Relaxed structures from a DFT study of C on Ga's site at the Ga core of the 90° Shockley partial in GaAs (F-43m)

They can include metastable forms and reference structures, such as a clean host or a free molecule. Learned potentials proposed many of the starting structures, and made any amorphous part.

The defect in the dipole's cell (As288CGa287, charge -1), relaxed in r2SCAN:
576
Lattice="19.6274 -19.6999 0.0151 21.968 19.6999 -0.0305 0 0 16.0337" pbc="T T T"
Ga 22.727 -15.993 0.014
As 22.624 -13.535 0.008
Ga 17.999 -12.701 0.007
Ga 24.906 -12.675 0.006
As 10.982 -10.245 0.013
As 24.879 -10.232 0.002
Ga 20.289 -9.426 0.002
As 27.204 -6.983 0.004
Ga 29.511 -6.199 0.024
Ga 8.611 -6.096 0.004
Ga 22.644 -6.145 0.002
As 22.768 -3.687 0
As 29.564 -3.743 0.017
As 8.53 -3.632 0.005
Ga 3.818 -2.866 0.012
Ga 25.092 -2.86 0.004
Ga 18.179 -2.85 -0.004
Ga 1.12 0.419 0.02
As 35.445 2.824 -0.008
As 7.634 2.888 0.001
As 21.135 2.867 0.001
Ga 16.584 3.609 0.038
Ga 23.47 3.704 0.003
Ga 37.754 3.711 -0.02
As 16.656 6.081 0.018
As 30.601 6.109 0.018
As 23.581 6.161 0.003
Ga 18.96 6.934 0.004
Ga 25.914 6.976 0.006
Ga 32.939 6.962 -0.009
As 12.136 9.402 -0.006
As 19.003 9.396 0.005
As 25.951 9.44 -0.002
Ga 14.435 10.187 0.02
Ga 21.303 10.243 -0.006
Ga 28.278 10.269 0.004
As 14.413 12.62 0.048
As 21.276 12.704 -0.013
As 28.259 12.738 -0.012
Ga 16.691 13.457 -0.019
Ga 23.58 13.538 -0.016
As 23.479 15.996 -0.026
As 3.465 -0.414 0.083
Ga 8.053 0.424 0.091
Ga 30.589 3.621 0.067
Ga 31.88 -3.027 0.182
As 14.259 2.731 0.187
As 32.446 -0.635 0.639
C 13.772 0.977 0.93
Ga 11.814 0.73 1.407
As 34.723 -0.625 1.725
As 12.208 -3.563 1.834
Ga 12.176 -6.05 1.929
Ga 14.59 -2.696 1.866
As 15.002 -0.16 1.925
Ga 17.412 0.475 1.94
As 10.942 2.984 1.938
As 16.982 -16.815 2.005
Ga 19.286 -15.981 2.012
As 19.17 -13.527 2.008
As 26.045 -13.499 1.998
Ga 14.471 -12.736 2.008
Ga 21.477 -12.708 2.01
As 14.467 -10.252 1.999
As 21.443 -10.253 2.003
As 28.305 -10.249 1.998
Ga 30.616 -9.505 2.01
Ga 9.816 -9.385 2.021
Ga 16.798 -9.414 2.005
Ga 23.745 -9.424 2.009
As 30.605 -7.077 2.018
As 23.777 -6.973 2.004
As 9.827 -6.891 2.007
As 16.838 -6.941 1.998
Ga 26.083 -6.158 2.007
Ga 19.18 -6.141 2.001
As 5.039 -3.661 2.022
As 19.305 -3.684 2.003
As 26.186 -3.704 2.008
Ga 35.119 -3.042 1.985
Ga 21.645 -2.855 2.001
Ga 28.5 -2.912 2.031
As 28.82 -0.457 1.992
As 21.967 -0.408 1.983
Ga 24.337 0.422 1.959
Ga 39.282 0.431 1.964
As 4.242 2.874 2.004
As 17.729 2.895 2.045
As 24.637 2.871 1.995
Ga 34.151 3.577 1.995
Ga 20.038 3.709 2.011
Ga 27.017 3.66 2.013
Ga 6.493 3.761 1.977
As 27.089 6.135 2.003
As 34.104 6.08 1.986
As 20.124 6.158 2.01
As 13.268 6.266 2.026
Ga 29.437 6.941 2.034
Ga 8.7 7.023 1.96
Ga 15.58 6.975 2.018
Ga 22.435 6.99 2.005
As 15.585 9.41 2.026
As 22.472 9.447 2.001
As 29.463 9.433 2.007
Ga 17.871 10.235 2.006
Ga 24.788 10.275 1.999
As 17.834 12.682 2
As 24.766 12.737 1.991
Ga 20.118 13.521 1.991
Ga 27.086 13.576 1.995
As 20.01 15.975 1.975
Ga 22.289 16.817 1.975
As 21.97 19.275 1.981
Ga 32.902 -6.328 2.09
Ga 7.362 -2.78 2.053
Ga 4.678 0.428 2.061
As 31.714 2.784 2.108
Ga 13.181 3.863 2.067
As 32.884 -3.912 2.182
As 7.075 -0.324 2.198
Ga 31.114 0.391 2.387
As 11.777 -0.353 3.675
As 15.731 -3.544 3.939
Ga 11.187 -2.747 3.908
As 38.089 -0.43 3.906
Ga 35.699 0.407 3.863
As 20.441 -16.82 4.015
Ga 22.733 -15.99 4.024
As 15.675 -13.541 4.007
As 22.621 -13.539 4.015
Ga 17.996 -12.711 4.009
Ga 24.911 -12.711 4.016
As 10.982 -10.257 4.017
As 24.871 -10.265 4.012
As 17.971 -10.25 4
Ga 27.165 -9.458 4.007
Ga 13.305 -9.378 3.995
Ga 20.292 -9.433 4.006
As 20.33 -6.977 3.999
As 27.168 -7.026 4.013
As 13.321 -6.884 3.968
Ga 29.473 -6.286 4.021
Ga 22.646 -6.147 4.006
Ga 8.675 -5.999 4.021
Ga 15.661 -6.043 3.969
As 29.494 -3.871 4.028
As 36.241 -3.77 4.019
As 22.769 -3.694 3.999
As 8.7 -3.489 4.027
Ga 3.793 -2.872 4.013
Ga 25.088 -2.866 4.011
Ga 18.136 -2.834 3.985
As 3.463 -0.416 4.013
As 18.424 -0.39 4
As 25.379 -0.419 3.99
Ga 1.14 0.424 3.99
Ga 20.808 0.42 3.986
Ga 27.716 0.366 4.02
As 28.152 2.818 4.037
As 14.272 2.907 4.031
As 21.15 2.868 4.01
As 35.411 2.853 3.984
As 7.563 3.003 4.011
Ga 16.573 3.699 4.038
Ga 23.488 3.697 4.004
Ga 37.747 3.697 3.971
Ga 9.836 3.824 3.972
As 16.681 6.148 4.029
As 9.838 6.25 3.962
As 23.592 6.162 4.003
Ga 32.938 6.946 4
Ga 12.129 7.028 4.034
Ga 18.983 6.963 4.017
Ga 25.925 6.985 4.003
As 19.013 9.415 4.009
As 12.128 9.451 4.023
As 25.969 9.458 3.998
Ga 14.442 10.19 4.041
Ga 21.31 10.252 4.006
Ga 28.301 10.301 4.004
As 21.275 12.708 3.996
As 28.308 12.787 3.994
Ga 16.689 13.48 4.011
Ga 23.577 13.535 3.992
As 23.464 15.99 3.981
Ga 18.854 16.817 3.972
Ga 14.051 0.44 4.113
Ga 30.568 3.597 4.118
As 30.598 6.091 4.062
As 14.425 12.617 4.071
Ga 31.744 -3.033 4.169
Ga 8.075 0.615 4.303
As 31.337 -0.665 4.578
Ga 10.308 0.616 5.345
As 28.922 -0.536 5.925
As 34.837 -0.478 5.935
Ga 39.257 0.419 5.925
As 10.94 2.935 5.934
As 16.958 -16.824 6.01
Ga 19.27 -15.994 6.017
As 19.161 -13.536 6.016
As 26.042 -13.497 6.037
Ga 14.503 -12.702 6.011
Ga 21.47 -12.718 6.02
As 21.435 -10.262 6.013
As 14.482 -10.231 5.995
As 28.308 -10.248 6.014
Ga 30.61 -9.47 6.045
Ga 9.816 -9.393 6.022
Ga 16.807 -9.4 5.99
Ga 23.737 -9.433 6.014
As 23.764 -6.984 6.013
As 30.606 -7.043 6.043
As 9.828 -6.901 6.021
As 16.837 -6.931 5.964
Ga 26.069 -6.176 6.017
Ga 19.179 -6.141 5.993
Ga 12.173 -6.048 5.997
As 5.003 -3.698 6.011
As 19.299 -3.686 5.977
As 26.155 -3.733 6.021
As 12.226 -3.56 5.996
Ga 21.639 -2.86 5.993
Ga 28.444 -2.916 6.002
Ga 35.087 -2.943 6.011
Ga 7.308 -2.809 6.013
Ga 14.637 -2.774 6.027
As 21.941 -0.412 5.982
Ga 24.273 0.429 5.988
As 4.229 2.88 6.021
As 17.696 2.866 6.03
As 24.618 2.876 6.014
Ga 13.225 3.743 6.038
Ga 20.014 3.687 6.012
Ga 26.982 3.693 6.014
Ga 34.219 3.677 6.028
Ga 6.49 3.763 6.038
As 20.125 6.146 6.017
As 34.151 6.146 6.003
As 13.253 6.184 6.024
As 27.073 6.158 6.015
Ga 8.704 7.017 5.984
Ga 15.556 6.966 6.036
Ga 22.437 6.975 6.009
Ga 29.419 6.966 6.039
As 15.577 9.404 6.046
As 22.471 9.434 6.007
As 29.456 9.447 6.015
Ga 17.872 10.224 6.014
Ga 24.785 10.258 6.003
As 17.842 12.669 6.006
As 24.754 12.717 5.995
Ga 20.119 13.531 5.998
Ga 27.069 13.547 5.992
As 20.012 15.989 5.983
Ga 22.294 16.829 5.985
As 21.988 19.289 5.963
Ga 32.904 -6.284 6.087
As 32.874 -3.855 6.146
As 6.755 -0.399 6.104
Ga 4.476 0.417 6.06
Ga 17.324 0.421 6.058
As 31.898 2.796 6.131
As 14.943 -0.33 6.217
Ga 32.576 0.404 6.358
As 10.204 -0.386 7.643
Ga 10.818 -2.775 7.911
Ga 27.761 0.391 7.892
Ga 35.955 0.391 7.896
As 20.429 -16.822 8.027
Ga 22.719 -15.992 8.033
As 15.678 -13.528 8.02
As 22.622 -13.535 8.028
Ga 17.997 -12.7 8.017
Ga 24.905 -12.675 8.029
As 10.976 -10.257 8.03
As 17.962 -10.237 8.004
As 24.879 -10.232 8.023
Ga 13.309 -9.416 8.004
Ga 20.285 -9.429 8.013
Ga 27.182 -9.427 8.017
As 20.316 -6.972 8.004
As 27.202 -6.983 8.022
As 13.353 -6.943 7.977
Ga 29.509 -6.199 8.046
Ga 8.597 -6.116 8.028
Ga 15.703 -6.141 7.993
Ga 22.633 -6.148 8.012
As 36.238 -3.795 7.998
As 8.506 -3.659 8.028
As 15.831 -3.69 7.973
As 22.746 -3.693 8.007
As 29.555 -3.747 8.029
Ga 3.814 -2.864 8.028
Ga 18.19 -2.872 7.998
Ga 25.062 -2.859 8.008
As 18.539 -0.429 7.991
As 25.388 -0.416 7.983
As 38.252 -0.435 7.975
Ga 1.116 0.419 8.039
Ga 20.852 0.418 7.992
As 28.149 2.837 8.005
As 35.445 2.825 8.012
As 7.627 2.879 8.013
As 21.14 2.868 8.02
Ga 16.645 3.749 8.039
Ga 23.472 3.702 8.017
Ga 37.754 3.712 7.999
Ga 9.867 3.776 7.95
As 30.593 6.086 8.036
As 9.838 6.21 7.979
As 16.712 6.184 8.035
As 23.582 6.16 8.019
Ga 32.928 6.949 8.006
Ga 12.134 6.989 8.028
Ga 19.006 6.99 8.023
Ga 25.912 6.975 8.021
As 12.133 9.416 8.021
As 19.026 9.436 8.021
As 25.947 9.438 8.014
Ga 21.322 10.264 8.011
Ga 28.273 10.259 8.021
As 21.284 12.719 8.003
As 28.248 12.725 8.005
Ga 16.691 13.465 8.006
Ga 23.586 13.544 8.001
As 23.478 16 7.99
Ga 18.857 16.799 7.994
As 3.457 -0.413 8.1
Ga 7.915 0.397 8.085
As 14.362 3.007 8.052
Ga 30.559 3.588 8.084
Ga 14.432 10.206 8.051
As 14.408 12.643 8.081
Ga 31.863 -3.018 8.204
Ga 13.881 0.626 8.288
As 32.408 -0.626 8.675
Ga 11.646 0.604 9.334
As 34.704 -0.615 9.743
Ga 12.179 -6.049 9.948
As 12.245 -3.569 9.857
As 10.97 2.927 9.928
As 16.985 -16.814 10.024
Ga 19.287 -15.978 10.032
As 19.167 -13.523 10.024
As 26.048 -13.508 10.018
Ga 14.465 -12.744 10.025
Ga 21.474 -12.708 10.028
As 14.463 -10.261 10.016
As 21.435 -10.252 10.019
As 28.306 -10.254 10.017
Ga 30.624 -9.525 10.048
Ga 9.815 -9.39 10.038
Ga 16.799 -9.433 10.017
Ga 23.738 -9.425 10.025
As 30.61 -7.095 10.037
As 16.839 -6.969 10.013
As 23.764 -6.974 10.018
As 9.83 -6.898 10.025
Ga 19.175 -6.156 10.014
Ga 26.071 -6.163 10.02
As 5.029 -3.67 10.039
As 19.304 -3.701 10.015
As 26.158 -3.709 10.013
Ga 35.104 -3.03 10.011
Ga 21.636 -2.861 10.014
Ga 28.466 -2.92 10.026
Ga 14.695 -2.819 9.961
As 28.735 -0.462 9.958
As 15.223 -0.415 10.029
As 21.934 -0.412 10.013
Ga 17.507 0.398 10.024
Ga 24.267 0.428 9.983
Ga 39.301 0.433 9.993
As 4.237 2.872 10.021
As 17.713 2.859 10.038
As 24.619 2.874 10.022
Ga 34.145 3.567 10.013
Ga 6.492 3.749 9.993
Ga 20.015 3.69 10.03
Ga 26.997 3.674 10.023
Ga 13.214 3.809 10.039
As 20.127 6.147 10.026
As 27.079 6.143 10.025
As 34.095 6.071 10.003
As 13.272 6.227 10.047
Ga 29.432 6.937 10.047
Ga 8.703 7.017 9.977
Ga 15.576 6.976 10.042
Ga 22.434 6.983 10.024
As 15.584 9.411 10.047
As 22.472 9.443 10.018
As 29.461 9.428 10.024
Ga 17.872 10.235 10.027
Ga 24.787 10.271 10.017
As 17.837 12.683 10.02
As 24.763 12.732 10.009
Ga 20.121 13.521 10.01
Ga 27.081 13.569 10.013
As 20.016 15.975 9.996
Ga 22.294 16.817 9.995
As 21.987 19.277 10.012
Ga 32.893 -6.305 10.128
Ga 7.349 -2.795 10.077
Ga 4.66 0.424 10.089
As 31.696 2.76 10.134
As 32.855 -3.875 10.229
As 7.042 -0.342 10.23
Ga 30.999 0.381 10.408
As 11.801 -0.371 11.644
Ga 11.199 -2.747 11.922
As 38.093 -0.431 11.923
Ga 27.64 0.395 11.939
Ga 35.706 0.411 11.867
Ga 9.849 3.805 11.94
As 20.444 -16.821 12.036
Ga 22.736 -15.994 12.044
As 15.674 -13.54 12.025
As 22.619 -13.542 12.033
Ga 17.996 -12.71 12.028
Ga 24.909 -12.718 12.032
As 10.98 -10.261 12.035
As 17.967 -10.25 12.023
As 24.863 -10.271 12.027
Ga 27.158 -9.47 12.022
Ga 13.302 -9.383 12.012
Ga 20.287 -9.434 12.024
As 20.323 -6.977 12.02
As 27.156 -7.039 12.024
As 13.324 -6.896 11.988
Ga 29.467 -6.331 12.031
Ga 15.681 -6.107 12.013
Ga 22.638 -6.148 12.022
Ga 8.676 -5.999 12.036
As 29.454 -3.918 12.015
As 36.241 -3.774 12.032
As 15.783 -3.651 12.01
As 22.755 -3.694 12.019
As 8.705 -3.493 12.039
Ga 3.796 -2.874 12.035
Ga 18.159 -2.856 12.011
Ga 25.071 -2.87 12.018
As 25.331 -0.417 12.006
Ga 1.157 0.424 12.025
Ga 20.85 0.415 12.043
As 14.292 2.809 12.001
As 28.14 2.825 12.047
As 21.136 2.867 12.037
As 35.416 2.855 11.999
As 7.576 2.979 12.019
Ga 16.569 3.665 12.042
Ga 23.471 3.703 12.027
Ga 37.752 3.701 11.988
As 16.68 6.12 12.039
As 9.845 6.231 11.975
As 23.587 6.165 12.027
Ga 32.936 6.943 12.017
Ga 18.976 6.951 12.029
Ga 25.92 6.99 12.025
As 19.012 9.404 12.025
As 25.967 9.46 12.02
Ga 21.308 10.246 12.023
Ga 28.3 10.301 12.02
As 21.277 12.702 12.014
As 28.309 12.786 12.01
Ga 16.689 13.474 12.03
Ga 23.577 13.533 12.011
As 23.467 15.988 12.001
Ga 18.856 16.815 11.988
As 3.483 -0.416 12.06
As 18.524 -0.419 12.065
Ga 14.138 0.311 12.071
Ga 30.564 3.602 12.134
As 30.593 6.093 12.079
Ga 12.155 6.953 12.077
As 12.139 9.395 12.057
Ga 14.439 10.174 12.062
As 14.425 12.605 12.088
Ga 31.668 -3.048 12.232
Ga 8.102 0.589 12.316
As 31.148 -0.642 12.739
Ga 10.354 0.587 13.334
As 28.864 -0.618 13.796
As 34.799 -0.48 13.914
Ga 39.259 0.42 13.94
As 10.899 2.918 13.934
As 16.962 -16.823 14.027
Ga 19.273 -15.992 14.036
As 19.16 -13.535 14.035
As 26.045 -13.503 14.05
Ga 14.506 -12.697 14.029
Ga 21.468 -12.718 14.037
As 21.43 -10.262 14.032
As 28.308 -10.254 14.025
As 14.483 -10.228 14.014
Ga 9.819 -9.386 14.039
Ga 16.812 -9.407 14.026
Ga 23.732 -9.437 14.029
As 23.756 -6.988 14.029
As 9.836 -6.893 14.035
As 16.847 -6.945 14.017
Ga 26.062 -6.194 14.031
Ga 19.184 -6.14 14.023
Ga 12.181 -6.028 14.008
As 5.012 -3.694 14.029
As 19.307 -3.686 14.019
As 26.13 -3.749 14.031
As 12.259 -3.546 14.004
Ga 28.433 -3.022 14.006
Ga 21.646 -2.86 14.027
Ga 35.083 -2.946 14.015
Ga 7.32 -2.808 14.026
Ga 14.676 -2.685 14.006
As 21.973 -0.413 14.04
Ga 17.249 0.352 14.02
Ga 24.297 0.435 14.032
As 17.668 2.81 14.042
As 4.244 2.877 14.038
As 24.615 2.882 14.034
Ga 19.978 3.673 14.038
Ga 26.976 3.695 14.027
Ga 34.231 3.686 14.042
Ga 6.507 3.756 14.044
As 20.109 6.132 14.035
As 27.075 6.159 14.033
As 34.154 6.152 14.019
Ga 15.543 6.912 14.048
Ga 8.705 7.01 13.99
Ga 22.423 6.97 14.031
As 22.465 9.429 14.026
As 29.458 9.454 14.032
Ga 17.862 10.199 14.03
Ga 24.782 10.258 14.024
As 17.84 12.649 14.021
As 24.756 12.718 14.014
Ga 20.116 13.52 14.015
Ga 27.073 13.551 14.009
As 20.013 15.981 13.997
Ga 22.294 16.824 14.002
As 21.987 19.285 13.983
Ga 30.614 -9.487 14.055
As 30.605 -7.057 14.057
Ga 32.903 -6.298 14.096
Ga 4.529 0.417 14.101
As 31.907 2.817 14.146
Ga 13.221 3.529 14.057
As 13.274 6.032 14.072
Ga 29.42 6.975 14.056
As 15.572 9.359 14.059
As 32.872 -3.866 14.157
As 6.827 -0.391 14.166
As 14.882 -0.268 14.276
Ga 32.559 0.426 14.414
As 10.411 -0.313 15.697
Ga 10.846 -2.744 15.907
Ga 35.932 0.383 15.888
As 20.435 -16.822 16.042
As 15.679 -13.528 16.037
As 17.967 -10.238 16.035
Ga 13.314 -9.403 16.022
Ga 27.183 -9.429 16.028
As 20.325 -6.968 16.031
As 13.355 -6.928 15.992
Ga 15.696 -6.099 16.022
As 36.239 -3.8 16
As 15.813 -3.636 15.987
As 18.502 -0.408 15.996
As 25.505 -0.418 15.971
As 38.234 -0.437 15.975
Ga 20.833 0.417 16.024
Ga 27.905 0.409 15.959
As 28.186 2.855 16.006
Ga 9.863 3.796 15.961
As 9.839 6.222 15.991
Ga 12.144 6.969 16.018
Ga 18.857 16.797 16.001
